Relaxed surfaces of Co3Ni7 (C2/m)

Miller indices refer to the conventional cell with roughly a = 12.7 Å, b = 3.5 Å, c = 5.0 Å, beta = 100.5°. A slab's termination, or an adsorbate's site, needn't be the most stable one. Unless it was free, the lattice is the bulk crystal's, which may come from another functional.

A (11-2) slab (18 Co and 42 Ni atoms, net moment 65.7 μB), relaxed in r2SCAN:
60
Lattice="6.4895 0 0 2.6488 8.1152 0 0 0 24.0978" pbc="T T F"
Ni 3.296 1.887 7.038
Co 0.959 2.678 7.047
Ni 2.789 4.321 7.041
Ni 1.45 0.259 7.059
Ni 5.612 1.059 7.069
Ni 5.123 3.479 7.066
Ni 6.971 5.103 7.061
Co 4.643 5.944 7.064
Ni 2.279 6.733 7.056
Co 6.408 7.548 7.062
Co 2.919 0.5 8.997
Ni 0.55 1.313 9.04
Co 4.666 2.141 9.03
Ni 2.38 2.946 9.034
Ni 6.542 3.743 9.044
Ni 4.207 4.569 9.035
Co 1.882 5.369 9
Ni 6.054 6.176 9.038
Ni 3.697 7.009 9.032
Ni 7.868 7.803 9.026
Ni 4.33 0.746 11.044
Ni 1.978 1.572 11.031
Ni 6.148 2.377 11.046
Co 3.855 3.181 11.032
Ni 1.482 4.005 11.04
Ni 3.307 5.627 11.04
Ni 7.483 6.425 11.049
Ni 5.129 7.254 11.034
Co 2.806 8.059 11.049
Co 5.602 4.82 11.062
Co 1.091 2.628 13.048
Ni 2.904 4.263 13.048
Co 4.785 5.867 13.036
Ni 1.59 0.195 13.051
Ni 5.76 1 13.067
Ni 3.408 1.826 13.054
Ni 5.258 3.433 13.064
Ni 7.08 5.061 13.058
Ni 2.416 6.683 13.058
Co 6.532 7.506 13.066
Co 3.072 0.431 15.068
Ni 0.699 1.259 15.058
Co 4.819 2.072 15.101
Ni 2.519 2.884 15.072
Ni 6.69 3.678 15.066
Ni 4.333 4.511 15.06
Co 2.016 5.318 15.097
Ni 6.18 6.118 15.063
Ni 3.844 6.944 15.053
Ni 8.007 7.742 15.064
Ni 2.126 1.513 17.029
Ni 6.288 2.313 17.039
Co 3.979 3.139 17.036
Ni 1.619 3.954 17.041
Co 5.744 4.743 17.034
Ni 3.416 5.585 17.037
Ni 5.264 7.209 17.031
Ni 4.442 0.685 17.059
Ni 7.598 6.366 17.057
Co 2.938 8.01 17.051

A (510) slab (18 Co and 42 Ni atoms, net moment 65.5 μB), relaxed in r2SCAN:
60
Lattice="4.9317 0 0 -1.0244 10.6719 0 0 0 24.1546" pbc="T T F"
Ni 0.263 1.429 7.064
Ni 2.718 1.429 7.068
Co 1.527 3.584 7.12
Ni 3.994 3.557 7.083
Co 0.371 5.673 7.063
Ni 2.839 5.724 7.094
Ni 1.649 7.839 7.079
Ni 4.099 7.838 7.081
Ni 0.442 9.983 7.091
Co 2.904 9.979 7.082
Co 0.345 2.838 9.022
Co 2.89 7.137 9.036
Ni 3.984 0.724 9.061
Co 1.511 0.753 9.061
Ni 2.81 2.859 9.07
Ni 1.627 4.995 9.066
Ni 4.089 4.999 9.062
Ni 0.427 7.129 9.062
Ni -0.768 9.257 9.056
Ni 1.682 9.253 9.056
Co -0.671 10.664 11.03
Ni 2.808 0.019 11.08
Ni 1.612 2.151 11.071
Ni 4.085 2.158 11.085
Ni 0.42 4.284 11.071
Co 2.89 4.284 11.07
Ni 1.687 6.415 11.063
Ni 4.155 6.417 11.062
Ni 2.959 8.543 11.056
Co 0.487 8.576 11.11
Co -0.677 7.821 13.045
Ni 0.414 1.44 13.084
Co 2.876 1.44 13.084
Ni 1.681 3.567 13.07
Ni 4.154 3.574 13.084
Co 0.481 5.733 13.125
Ni 2.958 5.705 13.075
Ni 1.783 7.854 13.098
Ni 0.586 9.979 13.093
Ni 3.055 9.981 13.092
Ni 1.677 0.726 15.092
Ni 4.139 0.729 15.089
Co 0.489 2.887 15.132
Ni 2.956 2.865 15.085
Ni 1.782 5.001 15.094
Co 4.255 4.971 15.093
Ni 0.578 7.14 15.099
Ni 3.06 7.143 15.099
Ni -0.617 9.268 15.093
Co 1.852 9.259 15.119
Co 4.239 2.14 17.035
Ni 2.927 0.001 17.061
Co 0.464 0.051 17.092
Ni 1.772 2.168 17.072
Ni 0.571 4.296 17.09
Ni 3.048 4.295 17.087
Co 1.838 6.418 17.073
Ni 4.3 6.413 17.064
Ni 0.642 8.558 17.074
Ni 3.093 8.557 17.076

A (310) slab (12 Co and 28 Ni atoms, net moment 44.2 μB), relaxed in r2SCAN:
40
Lattice="4.9317 0 0 -1.0244 8.0833 0 0 0 24.1369" pbc="T T F"
Ni 0.063 1.822 7.141
Co 2.551 1.84 7.163
Ni 0.263 7.879 7.587
Ni 2.719 7.879 7.588
Co 3.927 5.837 8.123
Ni 1.466 5.85 8.123
Ni 0.2 3.784 8.567
Ni 2.665 3.783 8.568
Co 1.365 1.679 9.144
Ni 3.832 1.709 9.185
Ni -0.948 7.704 9.705
Co 1.51 7.729 9.693
Ni 0.256 5.633 10.2
Ni 2.709 5.63 10.202
Ni 1.449 3.58 10.725
Co 3.914 3.583 10.689
Ni 0.17 1.521 11.3
Ni 2.632 1.507 11.295
Co 0.352 7.492 11.777
Ni 2.806 7.538 11.826
Ni 3.984 5.451 12.311
Co 1.507 5.496 12.36
Ni 0.251 3.398 12.842
Ni 2.713 3.384 12.837
Ni 1.434 1.325 13.412
Co 3.9 1.322 13.448
Ni -0.851 7.358 13.934
Ni 1.603 7.355 13.937
Co 0.349 5.259 14.444
Ni 2.807 5.284 14.432
Co 1.518 3.226 14.992
Ni 3.982 3.196 14.952
Ni 0.218 1.122 15.568
Ni 2.683 1.121 15.57
Ni 0.392 7.138 16.014
Co 2.863 7.151 16.014
Ni 4.072 5.109 16.549
Ni 1.596 5.109 16.55
Co 0.332 3.065 16.973
Ni 2.82 3.083 16.996

A (100) slab (6 Co and 14 Ni atoms, net moment 22 μB), relaxed in r2SCAN with the first 8 atoms held:
20
Lattice="3.4839 0 0 0 4.9317 0 0 0 25.131" pbc="T T F"
Co 1.742 1.515 10.75
Ni 1.742 3.985 10.695
Co 0 0.343 11.899
Ni 0 2.805 11.954
Ni 1.742 1.608 13.177
Ni 1.742 4.084 13.187
Ni 0 0.417 14.408
Co 0 2.883 14.408
Ni 0 0.25 7.107
Ni 0 2.741 7.118
Co 1.742 3.961 8.168
Ni 1.742 1.489 8.254
Ni 0 0.264 9.484
Ni 0 2.725 9.478
Ni 1.742 1.679 15.614
Ni 1.742 4.149 15.624
Ni 0 2.925 16.892
Co 0 0.479 16.958
Ni 1.742 1.711 18.031
Co 1.742 4.188 17.97
